Relaxed surfaces of MgCa2C3O9 (P-3c1)

Miller indices refer to the conventional cell with roughly a = 4.9 Å, c = 16.2 Å. A slab's termination, or an adsorbate's site, needn't be the most stable one. Unless it was free, the lattice is the bulk crystal's, which may come from another functional.

A (10-14) slab (24 C, 16 Ca, 8 Mg and 72 O atoms), relaxed in r2SCAN+rVV10:
120
Lattice="4.858 0 0 0 23.3272 0 0 0 25.6031" pbc="T T F"
O 4.29 3.853 7.672
O 4.441 11.427 7.659
O 0.568 15.517 7.672
O 0.417 23.091 7.659
O 0.952 7.41 7.861
O 3.906 19.074 7.861
O 1.305 2.832 8.316
C 0.01 2.949 8.339
C 0.063 10.458 8.309
O 3.553 14.496 8.316
C 4.847 14.612 8.339
C 4.795 22.121 8.309
Ca 2.436 0.772 8.358
O 3.677 6.934 8.381
O 1.355 10.281 8.364
Ca 2.422 12.435 8.358
O 1.181 18.597 8.381
O 3.502 21.945 8.364
Ca 2.431 4.9 8.536
Ca 2.427 16.563 8.536
C 0.093 6.789 8.56
Mg 2.452 8.562 8.613
C 4.765 18.452 8.56
Mg 2.406 20.225 8.613
O 4.156 9.652 8.99
O 0.702 21.315 8.99
O 4.189 2.124 9.084
O 0.669 13.788 9.084
O 0.502 5.938 9.45
O 4.356 17.602 9.45
O 1.777 0.558 10.544
O 3.081 12.221 10.544
O 1.945 8.309 10.551
O 2.913 19.973 10.551
O 3.198 4.526 10.734
O 1.66 16.19 10.734
Ca 4.835 1.837 11.311
O 1.15 3.88 11.323
Ca 4.823 9.412 11.259
O 1.131 11.435 11.257
C 2.414 11.432 11.311
Ca 0.023 13.5 11.311
O 3.708 15.543 11.323
Ca 0.035 21.076 11.259
C 2.444 23.095 11.311
O 3.727 23.099 11.257
C 2.425 3.782 11.442
Mg 0.003 5.608 11.392
C 2.438 7.428 11.356
C 2.433 15.446 11.442
Mg 4.854 17.271 11.392
C 2.42 19.091 11.356
O 3.713 7.329 11.466
O 1.145 18.993 11.466
O 1.662 6.695 12.062
O 3.029 10.643 12.111
O 3.196 18.358 12.062
O 1.829 22.306 12.111
O 2.932 2.906 12.234
O 1.926 14.569 12.234
O 4.355 5.246 13.369
O 0.503 16.91 13.369
O 0.767 1.457 13.541
O 0.6 9.173 13.492
O 4.091 13.121 13.541
O 4.258 20.836 13.492
O 3.574 0.823 14.137
O 1.284 12.486 14.137
C 4.849 0.724 14.247
Mg 2.426 2.544 14.211
C 0.004 4.37 14.161
C 0.009 12.388 14.247
Mg 2.432 14.208 14.211
C 4.854 16.033 14.161
O 1.279 4.272 14.28
Ca 2.452 6.315 14.292
O 3.56 8.38 14.346
C 4.843 8.384 14.292
Ca 2.394 10.403 14.345
O 3.579 15.936 14.28
Ca 2.406 17.979 14.292
C 0.015 20.047 14.292
O 1.298 20.044 14.346
Ca 2.464 22.067 14.345
O 4.089 3.626 14.869
O 0.769 15.289 14.869
O 0.652 7.594 15.059
O 4.374 11.506 15.052
O 4.206 19.258 15.059
O 0.484 23.17 15.052
O 1.927 2.214 16.153
O 2.931 13.878 16.153
O 3.098 6.027 16.519
O 1.76 17.691 16.519
O 1.727 10.164 16.613
O 3.131 21.828 16.613
C 2.336 1.363 17.043
Mg 0.023 11.254 16.99
C 2.522 13.027 17.043
Mg 4.834 22.917 16.99
Ca 4.856 3.252 17.067
Ca 0.002 14.916 17.067
O 3.61 1.218 17.222
Ca 4.851 7.38 17.245
O 3.784 9.534 17.239
O 1.248 12.882 17.222
Ca 0.007 19.044 17.245
O 1.074 21.198 17.239
C 2.419 5.203 17.264
O 1.124 5.32 17.287
C 2.492 9.358 17.294
C 2.439 16.867 17.264
O 3.734 16.983 17.287
C 2.366 21.022 17.294
O 1.477 0.742 17.742
O 3.381 12.405 17.742
O 2.997 4.299 17.931
O 2.012 8.389 17.944
O 1.861 15.962 17.931
O 2.846 20.052 17.944

A (0001) slab (12 C, 8 Ca, 4 Mg and 36 O atoms), relaxed in r2SCAN+rVV10 with the first 30 atoms held:
60
Lattice="4.858 0 0 0 8.4143 0 0 0 31.1743" pbc="T T F"
Ca 0 2.805 12.649
Ca 2.429 7.012 12.649
C 0 0 14.118
O 3.574 0 14.118
O 0.642 1.112 14.118
O 3.071 3.095 14.118
O 1.145 4.207 14.118
C 2.429 4.207 14.118
O 3.071 5.319 14.118
O 0.642 7.302 14.118
Ca 2.429 1.402 15.587
Ca 0 5.61 15.587
O 4.372 1.615 16.945
O 1.274 2.979 16.945
O 4.071 3.821 16.945
O 1.943 5.822 16.945
O 3.703 7.186 16.945
O 1.642 8.028 16.945
C 0 2.805 16.962
C 2.429 7.012 16.962
Mg 0 0 18.157
Mg 2.429 4.207 18.157
O 3.216 0.386 19.368
O 1.155 1.229 19.368
C 2.429 1.402 19.352
O 2.915 2.592 19.368
O 0.787 4.593 19.368
O 3.584 5.436 19.368
C 0 5.61 19.352
O 0.486 6.799 19.368
O 2.327 6.298 7.402
Ca 4.696 5.852 7.848
C 2.287 7.18 8.347
O 3.659 3.786 8.631
O 0.961 4.04 8.822
O 1.135 7.537 8.784
O 3.388 7.612 8.833
C 4.809 3.221 8.883
O 0.078 2.005 9.143
Mg 4.792 0.17 10.031
Mg 2.42 4.091 10.162
O 1.327 5.452 11.245
O 1.536 0.418 11.342
O 4.123 4.592 11.267
C 0.045 5.623 11.251
O 4.408 6.797 11.268
O 3.639 1.125 11.432
C 2.385 1.37 11.359
O 1.98 2.596 11.37
Ca 4.851 2.848 20.653
Ca 2.49 6.969 20.819
O 2.283 5.007 21.966
O 3.941 8.372 22.123
C 2.47 3.799 22.248
O 1.497 2.928 22.277
O 1.294 8.149 22.37
O 3.634 3.303 22.538
C 0.158 0.133 22.809
Ca 2.614 1.306 23.452
O 0.105 0.779 23.922

A (0001) slab (12 C, 8 Ca, 4 Mg and 36 O atoms), relaxed in r2SCAN+rVV10 with the first 22 atoms held:
60
Lattice="4.858 0 0 0 8.4143 0 0 0 31.1743" pbc="T T F"
Ca 2.429 1.402 13.017
Ca 0 5.61 13.017
O 4.372 1.615 14.376
C 0 2.805 14.392
O 1.274 2.979 14.376
O 4.071 3.821 14.376
O 1.943 5.822 14.376
C 2.429 7.012 14.392
O 3.703 7.186 14.376
O 1.642 8.028 14.376
Mg 0 0 15.587
Mg 2.429 4.207 15.587
O 3.216 0.386 16.799
O 1.155 1.229 16.799
C 2.429 1.402 16.782
O 2.915 2.592 16.799
O 0.787 4.593 16.799
O 3.584 5.436 16.799
C 0 5.61 16.782
O 0.486 6.799 16.799
Ca 0 2.805 18.157
Ca 2.429 7.012 18.157
O 2.227 0.22 8.353
C 2.5 1.488 8.44
O 3.715 1.874 8.447
O 1.524 2.297 8.52
Mg 0.304 0.599 8.688
O 3.681 5.205 8.9
C 4.74 5.897 8.966
O 4.636 7.2 8.983
O 1.017 5.351 9.131
Ca 4.824 3.372 9.887
Ca 2.43 6.916 10.013
O 0.54 0.978 10.751
C 4.84 8.385 11.359
O 3.146 3.062 11.537
C 2.452 4.14 11.64
O 3.037 5.284 11.635
O 3.577 8.379 11.58
O 1.175 4.06 11.75
O 0.719 7.393 11.693
O 1.254 0.147 19.424
C 4.835 0.067 19.534
O 1.71 5.228 19.481
O 4.25 7.338 19.54
O 4.141 1.145 19.637
O 3.71 4.242 19.594
C 2.447 4.236 19.815
O 1.889 3.229 20.424
Ca 4.857 5.705 21.162
Ca 2.463 0.835 21.287
O 1.412 7.27 22.043
O 2.651 5.422 22.191
C 2.547 6.724 22.208
O 3.606 7.417 22.274
Mg 2.125 3.608 22.487
O 0.905 1.911 22.654
O 3.572 2.333 22.728
C 4.787 2.72 22.734
O 0.202 3.987 22.821

A (10-14) slab (36 C, 24 Ca, 12 Mg and 108 O atoms), relaxed in r2SCAN+rVV10 with the first 60 atoms held:
180
Lattice="4.858 0 0 0 23.3272 0 0 0 31.43" pbc="T T F"
O 4.372 5.267 13.337
O 0.486 16.931 13.337
O 0.642 9.193 13.488
O 4.216 20.856 13.488
O 0.787 1.441 13.652
O 4.071 13.105 13.652
C 0 4.398 14.149
C 0 16.061 14.149
O 3.584 0.833 14.235
Ca 2.429 6.361 14.17
O 1.274 12.497 14.235
Ca 2.429 18.025 14.17
Mg 2.429 2.558 14.258
O 1.274 4.284 14.281
C 0 8.39 14.258
O 3.574 8.39 14.258
Ca 2.429 10.419 14.347
Mg 2.429 14.222 14.258
O 3.584 15.947 14.281
C 0 20.054 14.258
O 1.284 20.054 14.258
Ca 2.429 22.083 14.347
C 0 0.719 14.367
C 0 12.383 14.367
O 4.071 3.676 14.865
O 0.787 15.34 14.865
O 0.642 7.588 15.029
O 4.216 19.251 15.029
O 4.372 11.513 15.18
O 0.486 23.177 15.18
O 1.943 2.232 16.25
O 2.915 13.896 16.25
O 3.071 6.158 16.401
O 1.787 17.821 16.401
O 1.642 10.069 16.565
O 3.216 21.733 16.565
C 2.429 1.362 17.063
Ca 0 3.326 17.083
O 3.703 9.462 17.149
C 2.429 13.026 17.063
Ca 0 14.99 17.083
O 1.155 21.125 17.149
O 3.703 1.249 17.195
O 1.145 5.355 17.172
C 2.429 5.355 17.172
Mg 0 11.187 17.172
O 1.155 12.912 17.195
C 2.429 17.019 17.172
O 3.713 17.019 17.172
Mg 0 22.851 17.172
Ca 0 7.384 17.26
C 2.429 9.348 17.281
Ca 0 19.048 17.26
C 2.429 21.011 17.281
O 1.642 0.641 17.778
O 3.216 12.304 17.778
O 3.071 4.553 17.942
O 1.787 16.216 17.942
O 1.943 8.478 18.093
O 2.915 20.142 18.093
O 4.241 3.767 7.673
O 4.428 11.447 7.661
O 0.617 15.431 7.673
O 0.43 23.111 7.661
O 0.944 7.422 7.85
O 3.914 19.086 7.85
O 1.303 2.843 8.329
O 1.352 10.303 8.343
C 0.057 10.476 8.3
O 3.555 14.507 8.329
O 3.506 21.967 8.343
C 4.801 22.139 8.3
Ca 2.448 0.798 8.37
C 0.006 2.915 8.371
O 3.666 6.94 8.352
Ca 2.41 12.461 8.37
C 4.852 14.578 8.371
O 1.192 18.604 8.352
Ca 2.444 4.889 8.538
C 0.082 6.788 8.529
Ca 2.413 16.553 8.538
C 4.776 18.451 8.529
Mg 2.45 8.585 8.574
Mg 2.408 20.248 8.574
O 4.159 9.661 8.98
O 0.699 21.324 8.98
O 4.224 2.097 9.156
O 0.634 13.761 9.156
O 0.48 5.909 9.401
O 4.378 17.573 9.401
O 1.95 8.34 10.511
O 2.908 20.004 10.511
O 1.79 0.57 10.551
O 3.068 12.234 10.551
O 3.182 4.502 10.742
O 1.676 16.165 10.742
O 1.137 3.858 11.336
C 2.424 7.435 11.297
Ca 4.818 9.401 11.257
O 1.135 11.418 11.284
C 2.418 11.434 11.322
O 3.721 15.522 11.336
C 2.434 19.099 11.297
Ca 0.04 21.065 11.257
C 2.44 23.098 11.322
O 3.723 23.081 11.284
Ca 4.846 1.802 11.391
Mg 4.848 5.585 11.35
O 3.695 7.31 11.417
Ca 0.012 13.465 11.391
Mg 0.01 17.249 11.35
O 1.163 18.974 11.417
C 2.413 3.76 11.456
C 2.445 15.424 11.456
O 1.628 6.704 11.983
O 3.23 18.368 11.983
O 3.056 10.657 12.118
O 1.802 22.321 12.118
O 2.918 2.89 12.257
O 1.94 14.554 12.257
O 0.489 10.855 19.173
O 4.369 22.519 19.173
O 0.627 3.088 19.312
O 4.231 14.752 19.312
O 4.057 7.041 19.447
O 0.801 18.705 19.447
Ca 2.441 0.28 20.039
O 1.266 6.435 20.013
C 4.842 9.985 19.974
Ca 2.417 11.944 20.039
O 3.592 18.099 20.013
C 0.016 21.649 19.974
O 3.564 2.328 20.146
C 4.847 2.311 20.108
C 4.853 6.31 20.133
Mg 2.419 8.16 20.08
O 3.566 9.887 20.094
C 0.011 13.975 20.108
O 1.294 13.991 20.146
C 0.005 17.974 20.133
Mg 2.439 19.824 20.08
O 1.292 21.551 20.094
Ca 2.389 4.344 20.173
Ca 2.469 16.008 20.173
O 0.753 9.244 20.688
O 4.105 20.907 20.688
O 0.639 1.512 20.879
O 4.379 5.405 20.919
O 4.219 13.175 20.879
O 0.479 17.069 20.919
O 2.909 7.836 22.029
O 1.949 19.5 22.029
O 1.795 11.648 22.274
O 3.063 23.312 22.274
O 1.73 4.085 22.45
O 3.128 15.748 22.45
Mg 0.021 5.161 22.856
C 2.511 6.958 22.901
Ca 0.015 8.856 22.892
Mg 4.837 16.824 22.856
C 2.347 18.621 22.901
Ca 4.842 20.52 22.892
Ca 4.839 1.284 23.06
C 2.486 3.27 23.13
O 3.781 3.442 23.087
O 1.237 6.805 23.078
C 2.435 10.831 23.059
O 3.732 10.902 23.101
Ca 0.019 12.948 23.06
C 2.372 14.933 23.13
O 1.077 15.106 23.087
O 3.621 18.469 23.078
C 2.423 22.494 23.059
O 1.126 22.566 23.101
O 3.373 6.323 23.58
O 1.485 17.987 23.58
O 1.999 2.298 23.769
O 1.812 9.978 23.757
O 2.859 13.962 23.769
O 3.046 21.642 23.757
